Relaxed structures from a DFT study of an adlayer of Al(CH3) on Mo(110)

They can include metastable forms and reference structures, such as a clean host or a free molecule. Learned potentials proposed many of the starting structures, and made any amorphous part.

A slab (Al12C12H36Mo64), relaxed in rev-vdW-DF2 with the first 32 atoms held:
124
Lattice="10.9074 0 0 -3.6358 10.2836 0 0 0 25" pbc="T T F"
Mo 0 0 6
Mo 2.727 0 6
Mo 5.454 0 6
Mo 8.181 0 6
Mo -0.909 2.571 6
Mo 1.818 2.571 6
Mo 4.545 2.571 6
Mo 7.272 2.571 6
Mo -1.818 5.142 6
Mo 0.909 5.142 6
Mo 3.636 5.142 6
Mo 6.363 5.142 6
Mo -2.727 7.713 6
Mo 0 7.713 6
Mo 2.727 7.713 6
Mo 5.454 7.713 6
Mo 0.909 1.285 8.226
Mo 3.636 1.285 8.226
Mo 6.363 1.285 8.226
Mo 9.089 1.285 8.226
Mo 0 3.856 8.226
Mo 2.727 3.856 8.226
Mo 5.454 3.856 8.226
Mo 8.181 3.856 8.226
Mo -0.909 6.427 8.226
Mo 1.818 6.427 8.226
Mo 4.545 6.427 8.226
Mo 7.272 6.427 8.226
Mo -1.818 8.998 8.226
Mo 0.909 8.998 8.226
Mo 3.636 8.998 8.226
Mo 6.363 8.998 8.226
Mo 10.889 0.012 10.435
Mo 1.798 2.583 10.448
Mo 7.274 2.574 10.444
Mo 0.911 5.136 10.446
Mo 0.01 7.711 10.428
Mo 2.726 7.718 10.431
Mo 1.833 10.265 10.434
Mo 4.551 10.28 10.444
Mo 2.73 0.002 10.478
Mo 4.53 2.557 10.453
Mo 9.99 2.586 10.459
Mo -1.814 5.144 10.457
Mo 3.64 5.129 10.453
Mo 6.383 5.141 10.459
Mo -2.723 7.728 10.472
Mo 5.444 7.699 10.47
Mo 6.359 1.25 12.639
Mo 3.607 1.256 12.639
Mo 5.413 3.794 12.616
Mo 4.542 6.445 12.642
Mo 1.825 6.457 12.617
Mo 0.894 1.276 12.664
Mo 9.079 1.297 12.665
Mo 0.001 3.876 12.702
Mo 2.749 3.9 12.7
Mo 8.189 3.858 12.728
Mo 7.276 6.437 12.717
Mo -0.888 6.463 12.652
Mo -1.812 8.996 12.652
Mo 0.911 9.016 12.673
Mo 3.647 8.982 12.689
Mo 6.377 9.022 12.676
H 3.138 4.237 14.528
C 4.314 4.011 14.592
Al 6.337 5.001 14.639
Al 7.055 2.539 14.743
Al 5.25 0.157 14.8
Al 1.931 2.216 14.78
Al 9.964 2.584 14.815
Al 1.017 5.198 14.77
Al -1.861 5.406 14.817
Al 2.752 7.633 14.782
Al 5.827 7.65 14.812
Al -0.233 7.939 14.786
Al -3.337 10.059 14.785
Al 4.604 10.244 14.809
H 4.362 3.06 15.136
H 4.37 4.811 15.387
C 6.411 3.506 16.496
C 2.419 2.12 16.692
C 1.484 4.963 16.689
C -2.963 9.813 16.716
C 8.299 0.125 16.805
C 5.292 0.365 16.79
C 9.928 2.648 16.811
H 5.443 3.084 16.785
H 6.347 4.584 16.769
H 2.569 4.825 16.776
C -1.939 5.495 16.813
C 5.891 7.161 16.764
C 2.926 7.516 16.756
C -0.348 8.055 16.764
H -1.882 9.829 16.847
H 2.756 1.097 16.86
H 3.221 2.801 17.003
H 5.238 6.322 17.044
H 6.914 6.885 17.033
H 5.986 1.139 17.125
H 8.038 1.132 17.139
H 1.036 4.083 17.138
H 3.278 6.529 17.059
H 8.562 6.462 17.115
H -1.386 8.004 17.084
H 3.656 8.224 17.129
H 7.584 8.843 17.075
H 0.07 8.991 17.142
H 4.316 0.625 17.203
H 8.912 2.718 17.203
H 7.161 3.158 17.222
H -0.462 3.523 17.191
H -0.93 5.448 17.234
H 5.669 10.201 17.176
H -0.533 1.762 17.261
H 8.381 4.718 17.3
H 1.221 5.82 17.311
H 0.167 7.23 17.26
H 1.981 7.702 17.269
H 1.972 9.717 17.267
H 3.967 9.748 17.314
H 0.275 0.298 17.383
H 1.564 2.275 17.357
H 5.6 8 17.41

A slab (Al16C16H48Mo64), relaxed in rev-vdW-DF2 with the first 32 atoms held:
144
Lattice="10.9074 0 0 -3.6358 10.2836 0 0 0 25" pbc="T T F"
Mo 0 0 6
Mo 2.727 0 6
Mo 5.454 0 6
Mo 8.181 0 6
Mo -0.909 2.571 6
Mo 1.818 2.571 6
Mo 4.545 2.571 6
Mo 7.272 2.571 6
Mo -1.818 5.142 6
Mo 0.909 5.142 6
Mo 3.636 5.142 6
Mo 6.363 5.142 6
Mo -2.727 7.713 6
Mo 0 7.713 6
Mo 2.727 7.713 6
Mo 5.454 7.713 6
Mo 0.909 1.285 8.226
Mo 3.636 1.285 8.226
Mo 6.363 1.285 8.226
Mo 9.089 1.285 8.226
Mo 0 3.856 8.226
Mo 2.727 3.856 8.226
Mo 5.454 3.856 8.226
Mo 8.181 3.856 8.226
Mo -0.909 6.427 8.226
Mo 1.818 6.427 8.226
Mo 4.545 6.427 8.226
Mo 7.272 6.427 8.226
Mo -1.818 8.998 8.226
Mo 0.909 8.998 8.226
Mo 3.636 8.998 8.226
Mo 6.363 8.998 8.226
Mo 0.002 0.005 10.444
Mo 4.558 2.568 10.41
Mo 7.283 2.57 10.449
Mo 0.892 5.137 10.401
Mo 3.651 5.133 10.425
Mo -0.022 7.732 10.439
Mo 2.732 7.74 10.434
Mo 1.809 10.277 10.448
Mo 8.175 0.001 10.456
Mo 1.817 2.575 10.459
Mo 9.991 2.551 10.494
Mo 9.089 5.134 10.467
Mo 6.392 5.151 10.47
Mo 5.449 7.697 10.452
Mo 8.181 7.703 10.471
Mo -0.922 10.281 10.481
Mo 1.81 6.445 12.46
Mo 3.654 1.313 12.61
Mo 6.375 1.278 12.635
Mo 2.769 3.935 12.605
Mo 5.496 3.879 12.588
Mo 6.355 8.984 12.608
Mo 0.886 1.267 12.736
Mo 9.079 1.254 12.747
Mo 8.197 3.846 12.736
Mo 0.01 3.871 12.68
Mo -0.919 6.44 12.675
Mo 4.542 6.419 12.689
Mo -1.82 9.014 12.726
Mo 3.633 8.976 12.704
Mo 7.251 6.434 12.765
Mo 0.903 9 12.765
Al 1.847 2.685 14.65
Al 4.494 2.759 14.657
Al 0.958 5.282 14.671
Al 2.704 7.415 14.687
Al 2.82 0.165 14.811
Al 8.897 5.373 14.83
Al 5.432 7.909 14.787
Al 7.267 10.044 14.805
Al 2.256 10.194 14.817
Al 7.254 2.46 14.859
Al -0.859 2.602 14.869
Al 5.857 5.084 14.943
Al -0.402 7.792 14.851
C 2.052 6.157 16.062
H 2.893 5.455 16.212
C 3.007 0.881 16.708
H 4.006 1.331 16.806
C -0.233 2.875 16.779
C 8.788 5.406 16.808
C 5.147 7.752 16.773
C -0.396 7.973 16.837
C 2.562 9.888 16.773
C 7.336 9.854 16.804
H 0.451 3.73 16.92
H 2.306 1.687 16.988
H 1.657 6.468 17.033
H 4.296 7.089 16.997
H 7.507 8.797 17.049
H 3.571 10.253 17.047
H 8.152 4.569 17.131
H 8.293 6.332 17.135
H 2.568 8.822 17.052
H 0.242 1.99 17.216
H 6.053 7.338 17.238
H -1.362 8.354 17.194
H 0.388 8.657 17.178
H 6.378 10.158 17.247
H 0.862 0.164 17.262
H -1.166 5.324 17.342
H -0.227 7.01 17.324
H 4.941 8.709 17.268
H 5.448 0.069 17.425
H 9.797 3.09 17.402
H 2.921 0.105 17.482
Al 6.954 2.315 17.492
Al 5.245 4.826 17.774
H 2.633 4.364 18.157
H 4.255 2.653 18.428
H 9.139 1.203 18.511
C 3.444 4.952 18.612
C 5.304 2.461 18.674
H 3.103 5.994 18.687
H 5.334 1.375 18.894
C 8.283 1.79 18.862
H 6.941 6.422 19.009
C 6.586 5.391 19.148
H 7.476 4.76 19.276
H 8.686 2.674 19.384
H 1.659 7.959 19.384
H 7.747 1.189 19.616
H 2.136 1.531 19.631
H 5.551 2.942 19.633
H 3.589 4.582 19.642
H 5.641 8.787 19.566
H 0.413 1.985 19.711
H -1.822 7.4 19.685
H -0.584 8.679 19.706
H 3.326 8.517 19.762
C 1.184 1.333 20.149
H 6.019 5.366 20.096
C 2.295 8.452 20.13
C -1.525 8.346 20.165
Al -2.942 9.709 20.168
H 1.911 9.463 20.326
C 6.124 9.107 20.506
H 5.483 9.885 20.947
H 2.276 7.872 21.06
H 1.319 1.673 21.192
H -1.294 8.097 21.218
H 6.11 8.228 21.171

A slab (Mo64), relaxed in rev-vdW-DF2 with the first 32 atoms held:
64
Lattice="10.9074 0 0 -3.6358 10.2836 0 0 0 25" pbc="T T F"
Mo 0 0 6
Mo 2.727 0 6
Mo 5.454 0 6
Mo 8.181 0 6
Mo -0.909 2.571 6
Mo 1.818 2.571 6
Mo 4.545 2.571 6
Mo 7.272 2.571 6
Mo -1.818 5.142 6
Mo 0.909 5.142 6
Mo 3.636 5.142 6
Mo 6.363 5.142 6
Mo -2.727 7.713 6
Mo 0 7.713 6
Mo 2.727 7.713 6
Mo 5.454 7.713 6
Mo 0.909 1.285 8.226
Mo 3.636 1.285 8.226
Mo 6.363 1.285 8.226
Mo 9.089 1.285 8.226
Mo 0 3.856 8.226
Mo 2.727 3.856 8.226
Mo 5.454 3.856 8.226
Mo 8.181 3.856 8.226
Mo -0.909 6.427 8.226
Mo 1.818 6.427 8.226
Mo 4.545 6.427 8.226
Mo 7.272 6.427 8.226
Mo -1.818 8.998 8.226
Mo 0.909 8.998 8.226
Mo 3.636 8.998 8.226
Mo 6.363 8.998 8.226
Mo 0 0 10.463
Mo 2.727 0 10.463
Mo 5.454 0 10.463
Mo 8.181 0 10.463
Mo -0.909 2.571 10.463
Mo 1.818 2.571 10.463
Mo 4.545 2.571 10.463
Mo 7.271 2.571 10.463
Mo -1.818 5.142 10.462
Mo 0.909 5.142 10.463
Mo 3.636 5.142 10.463
Mo 6.363 5.142 10.463
Mo -2.727 7.713 10.463
Mo 0 7.713 10.463
Mo 2.727 7.713 10.461
Mo 5.453 7.713 10.463
Mo 0.91 1.285 12.598
Mo 3.635 1.286 12.598
Mo 6.361 1.286 12.597
Mo 9.09 1.286 12.596
Mo 0 3.856 12.595
Mo 2.728 3.855 12.598
Mo 5.454 3.856 12.598
Mo 8.18 3.857 12.598
Mo -0.91 6.428 12.597
Mo 1.817 6.427 12.598
Mo 4.542 6.429 12.597
Mo 7.272 6.427 12.598
Mo -1.818 8.999 12.598
Mo 0.911 8.997 12.597
Mo 3.636 8.999 12.598
Mo 6.364 8.997 12.597
